Relaxed structures from a DFT study of the gas-phase ligand exchange WCl5 + SiH3N(CH3)2 → W(N(CH3)2)Cl4 + SiH3Cl

They can include metastable forms and fragments. Learned potentials proposed many of the starting structures.

The reactants' complex (2 C, 5 Cl, 9 H, 1 N, 1 Si and 1 W atoms, doublet), relaxed in ωB97X-D3(BJ):
19
pbc="F F F"
W 0.756 1.824 -0.095
Cl 1.626 3.911 -0.115
Cl 0.616 1.58 -2.366
Cl -1.393 2.692 -0.14
Cl 0.742 1.705 2.183
Cl 2.88 0.905 -0.214
C 0.787 -1.262 0.815
H 1.033 -0.859 1.805
H 1.714 -1.383 0.245
H 0.296 -2.241 0.937
N -0.134 -0.325 0.103
C -1.437 -0.336 0.833
H -2.184 0.24 0.277
H -1.311 0.117 1.825
H -1.784 -1.374 0.955
Si -0.472 -1.11 -1.493
H -1.015 -2.444 -1.123
H 0.792 -1.291 -2.228
H -1.512 -0.347 -2.204
